Relaxed structures: P63mc InN(11-20) on Fm-3m LiH(100)

2 cells of InN(11-20) on 9 of LiH(100), with [1-10-1] along [011]; the film is strained by +4.6% and −2.4% in the plane and −0.4% along its normal. The learned potential PET-MAD placed the film on the substrate, for up to three pairs of terminations. DFT then relaxed up to 6 Å on each side of the interface, with the rest of the substrate held and the rest of the film rigid, and the same atoms of each slab alone.

The interface (81 H, 52 In, 81 Li and 52 N atoms), relaxed in r2SCAN+rVV10:
266
Lattice="8.4661 0 0 0 8.4661 0 0 0 53.76" pbc="T T F"
H 1.411 1.412 7.135
H 4.234 1.412 7.135
H 7.056 1.412 7.135
H 1.411 4.234 7.135
H 4.234 4.234 7.135
H 7.056 4.234 7.135
H 1.411 7.056 7.135
H 4.234 7.056 7.135
H 7.056 7.056 7.135
Li 2.821 2.821 7.199
Li 5.643 2.821 7.199
Li 8.465 2.821 7.199
Li 2.821 5.643 7.199
Li 5.643 5.643 7.199
Li 8.465 5.643 7.199
Li 2.821 8.465 7.199
Li 5.643 8.465 7.199
Li 8.465 8.465 7.199
H 0.001 0.001 9.122
H 2.823 0.001 9.122
H 5.645 0.001 9.122
Li 1.409 1.412 9.119
Li 4.231 1.412 9.119
Li 7.053 1.412 9.119
H 0.001 2.823 9.122
H 2.823 2.823 9.122
H 5.645 2.823 9.122
Li 1.409 4.234 9.119
Li 4.231 4.234 9.119
Li 7.053 4.234 9.119
H 0.001 5.645 9.122
H 2.823 5.645 9.122
H 5.645 5.645 9.122
Li 1.409 7.056 9.119
Li 4.231 7.056 9.119
Li 7.053 7.056 9.119
Li 0 0 11.1
Li 2.822 0 11.1
Li 5.644 0 11.1
H 1.411 1.411 11.1
H 4.233 1.411 11.1
H 7.055 1.411 11.1
Li 0 2.822 11.1
Li 2.822 2.822 11.1
Li 5.644 2.822 11.1
H 1.411 4.233 11.1
H 4.233 4.233 11.1
H 7.055 4.233 11.1
Li 0 5.644 11.1
Li 2.822 5.644 11.1
Li 5.644 5.644 11.1
H 1.411 7.055 11.1
H 4.233 7.055 11.1
H 7.055 7.055 11.1
H 0 0 13.096
H 2.822 0 13.096
H 5.644 0 13.096
Li 1.411 1.411 13.096
Li 4.233 1.411 13.096
Li 7.055 1.411 13.096
H 0 2.822 13.096
H 2.822 2.822 13.096
H 5.644 2.822 13.096
Li 1.411 4.233 13.096
Li 4.233 4.233 13.096
Li 7.055 4.233 13.096
H 0 5.644 13.096
H 2.822 5.644 13.096
H 5.644 5.644 13.096
Li 1.411 7.055 13.096
Li 4.233 7.055 13.096
Li 7.055 7.055 13.096
Li 0 0 15.091
Li 2.822 0 15.091
Li 5.644 0 15.091
H 1.411 1.411 15.091
H 4.233 1.411 15.091
H 7.055 1.411 15.091
Li 0 2.822 15.091
Li 2.822 2.822 15.091
Li 5.644 2.822 15.091
H 1.411 4.233 15.091
H 4.233 4.233 15.091
H 7.055 4.233 15.091
Li 0 5.644 15.091
Li 2.822 5.644 15.091
Li 5.644 5.644 15.091
H 1.411 7.055 15.091
H 4.233 7.055 15.091
H 7.055 7.055 15.091
H 0 0 17.087
H 2.822 0 17.087
H 5.644 0 17.087
Li 1.411 1.411 17.087
Li 4.233 1.411 17.087
Li 7.055 1.411 17.087
H 0 2.822 17.087
H 2.822 2.822 17.087
H 5.644 2.822 17.087
Li 1.411 4.233 17.087
Li 4.233 4.233 17.087
Li 7.055 4.233 17.087
H 0 5.644 17.087
H 2.822 5.644 17.087
H 5.644 5.644 17.087
Li 1.411 7.055 17.087
Li 4.233 7.055 17.087
Li 7.055 7.055 17.087
Li 0.003 2.823 19.048
Li 5.633 0.006 19.07
H 1.409 1.418 19.052
H 4.24 1.413 19.064
H 7.054 1.422 19.056
Li 2.838 2.8 19.069
Li 5.64 2.82 19.081
H 1.409 4.233 19.062
H 4.237 4.221 19.074
H 7.073 4.223 19.082
Li 5.661 5.631 19.091
Li 0.005 5.658 19.083
Li 2.817 5.651 19.069
H 1.412 7.044 19.058
H 4.234 7.049 19.059
H 7.062 7.054 19.065
Li 0.02 8.451 19.063
Li 2.815 8.465 19.08
Li 7.107 1.398 20.941
Li 1.42 4.19 20.948
H 0 0.05 20.99
H 2.797 0.003 21.008
Li 1.407 1.403 21.024
H 2.777 2.823 21.034
H 5.668 5.612 21.002
Li 4.209 7.072 21.002
H 5.675 0.038 21.055
H 0.036 2.792 21.096
H 5.704 2.784 21.126
Li 4.198 4.191 21.065
Li 7.135 4.203 21.12
H 0.053 5.617 21.127
H 2.795 5.588 21.081
Li 7.095 7.12 21.066
Li 4.146 1.392 21.155
Li 1.399 7.129 21.164
Li 5.647 5.673 22.847
H 4.31 6.963 22.836
H 6.965 7.06 22.939
H 4.2 1.341 23.021
Li 5.587 2.876 23.016
H 4.307 4.281 23.017
Li 2.963 5.682 22.997
Li 5.538 8.358 22.995
H 7.089 4.31 23.096
Li 8.397 5.819 23.13
H 1.432 7.069 23.056
Li 3.03 8.105 23.511
Li 3.257 2.954 23.889
H 6.619 1.117 24.037
Li 8.186 8.058 24.049
Li 8.376 3.055 24.088
H 1.386 1.432 24.187
H 1.662 4.677 24.153
N 3.175 7.498 25.531
N 8.172 6.796 25.583
In 5.924 1.772 25.745
N 3.938 2.512 25.66
In 1.689 5.967 25.677
In 2.405 1.016 25.786
N 7.474 3.244 25.765
In 6.834 5.212 25.91
In 4.435 7.353 27.283
N 6.039 0.394 27.384
In 3.798 3.788 27.36
N 1.82 4.662 27.401
N 5.318 5.383 27.386
In 8.021 8.015 27.382
N 1.088 1.108 27.463
In 0.28 3.096 27.464
N 3.251 7.462 29.129
In 2.389 0.974 29.189
In 5.895 1.668 29.154
N 3.923 2.55 29.155
N 7.438 3.24 29.184
In 6.584 5.226 29.181
In 1.684 5.921 29.161
N 8.153 6.765 29.153
N 6.03 0.424 30.916
N 1.105 1.115 30.916
In 0.24 3.096 30.916
In 3.777 3.793 30.916
N 1.797 4.657 30.916
N 5.338 5.348 30.916
In 4.473 7.329 30.916
In 8.01 8.026 30.916
In 2.357 0.98 32.678
In 5.893 1.677 32.678
N 3.914 2.541 32.678
N 7.455 3.232 32.678
In 6.59 5.213 32.678
In 1.66 5.91 32.678
N 8.147 6.774 32.678
N 3.222 7.465 32.678
N 6.03 0.424 34.44
N 1.105 1.115 34.44
In 0.24 3.096 34.44
In 3.777 3.793 34.44
N 1.797 4.657 34.44
N 5.338 5.348 34.44
In 4.473 7.329 34.44
In 8.01 8.026 34.44
In 2.357 0.98 36.203
In 5.893 1.677 36.202
N 3.914 2.541 36.202
N 7.455 3.232 36.203
In 6.59 5.213 36.203
In 1.66 5.91 36.202
N 8.147 6.774 36.202
N 3.222 7.465 36.203
N 6.03 0.424 37.965
N 1.105 1.115 37.965
In 0.24 3.096 37.965
In 3.777 3.793 37.965
N 1.797 4.657 37.965
N 5.338 5.348 37.965
In 4.473 7.329 37.965
In 8.01 8.026 37.965
In 2.357 0.98 39.727
In 5.893 1.677 39.727
N 3.914 2.541 39.727
N 7.455 3.232 39.727
In 6.59 5.213 39.727
In 1.66 5.91 39.727
N 8.147 6.774 39.727
N 3.222 7.465 39.727
N 6.03 0.424 41.489
N 1.105 1.115 41.489
In 0.24 3.096 41.489
In 3.777 3.793 41.489
N 1.797 4.657 41.489
N 5.338 5.348 41.489
In 4.473 7.329 41.489
In 8.01 8.026 41.489
In 2.372 0.979 43.221
In 5.892 1.691 43.219
In 6.605 5.212 43.221
In 1.659 5.924 43.219
N 3.91 2.556 43.258
N 7.47 3.229 43.258
N 8.143 6.79 43.258
N 3.237 7.463 43.258
N 6.018 0.433 45.013
N 1.113 1.105 45.015
In 0.268 3.073 45.048
In 3.753 3.821 45.047
N 1.784 4.667 45.013
N 5.347 5.338 45.015
In 4.501 7.306 45.048
In 7.987 8.054 45.047
In 2.621 0.943 46.535
In 5.856 1.939 46.536
In 6.854 5.176 46.535
In 1.623 6.173 46.536
N 3.885 2.552 46.772
N 7.464 3.204 46.771
N 8.118 6.785 46.772
N 3.231 7.437 46.771

The strained slab of P63mc InN(11-20) alone (52 In and 52 N atoms), relaxed in r2SCAN+rVV10:
104
Lattice="8.4661 0 0 0 8.4661 0 0 0 34.56" pbc="T T F"
N 3.918 2.529 6.708
N 7.495 3.186 6.708
N 8.151 6.762 6.708
N 3.262 7.419 6.708
In 2.637 0.925 6.929
In 5.89 1.905 6.929
In 6.87 5.158 6.929
In 1.657 6.138 6.929
In 0.29 3.052 8.436
In 3.784 3.79 8.436
In 4.523 7.285 8.436
In 8.017 8.023 8.436
N 6.045 0.402 8.468
N 1.134 1.079 8.468
N 1.812 4.635 8.468
N 5.367 5.312 8.468
N 3.932 2.526 10.231
N 7.492 3.199 10.231
N 8.165 6.759 10.231
N 3.259 7.433 10.231
In 2.394 0.951 10.253
In 5.916 1.662 10.253
In 6.627 5.184 10.253
In 1.683 5.895 10.253
N 6.054 0.396 11.993
N 1.129 1.087 11.993
In 0.264 3.068 11.993
In 3.8 3.765 11.993
N 1.821 4.628 11.993
N 5.362 5.32 11.993
In 4.497 7.301 11.993
In 8.033 7.998 11.993
In 2.38 0.951 13.756
In 5.917 1.648 13.755
N 3.937 2.512 13.755
N 7.478 3.203 13.756
In 6.613 5.184 13.756
In 1.683 5.881 13.755
N 8.17 6.745 13.755
N 3.245 7.436 13.756
N 6.054 0.396 15.518
N 1.129 1.087 15.518
In 0.264 3.068 15.518
In 3.8 3.765 15.518
N 1.821 4.628 15.518
N 5.362 5.32 15.518
In 4.497 7.301 15.518
In 8.033 7.998 15.518
In 2.38 0.951 17.28
In 5.917 1.648 17.28
N 3.937 2.512 17.28
N 7.478 3.203 17.28
In 6.613 5.184 17.28
In 1.683 5.881 17.28
N 8.17 6.745 17.28
N 3.245 7.436 17.28
N 6.054 0.396 19.042
N 1.129 1.087 19.042
In 0.264 3.068 19.042
In 3.8 3.765 19.042
N 1.821 4.628 19.042
N 5.362 5.32 19.042
In 4.497 7.301 19.042
In 8.033 7.998 19.042
In 2.38 0.951 20.804
In 5.917 1.648 20.804
N 3.937 2.512 20.804
N 7.478 3.203 20.804
In 6.613 5.184 20.804
In 1.683 5.881 20.804
N 8.17 6.745 20.804
N 3.245 7.436 20.804
N 6.054 0.396 22.566
N 1.129 1.087 22.566
In 0.264 3.068 22.566
In 3.8 3.765 22.566
N 1.821 4.628 22.566
N 5.362 5.32 22.566
In 4.497 7.301 22.566
In 8.033 7.998 22.566
In 2.395 0.95 24.298
In 5.916 1.663 24.297
N 3.933 2.528 24.335
N 7.493 3.201 24.336
In 6.628 5.183 24.298
In 1.683 5.896 24.297
N 8.166 6.761 24.335
N 3.26 7.434 24.336
N 6.041 0.405 26.091
N 1.137 1.076 26.092
In 0.291 3.045 26.126
In 3.777 3.793 26.124
N 1.808 4.638 26.091
N 5.37 5.309 26.092
In 4.524 7.278 26.126
In 8.01 8.026 26.124
In 2.644 0.914 27.613
In 5.88 1.911 27.614
In 6.878 5.147 27.613
In 1.647 6.144 27.614
N 3.909 2.524 27.849
N 7.487 3.176 27.849
N 8.142 6.757 27.849
N 3.254 7.409 27.849
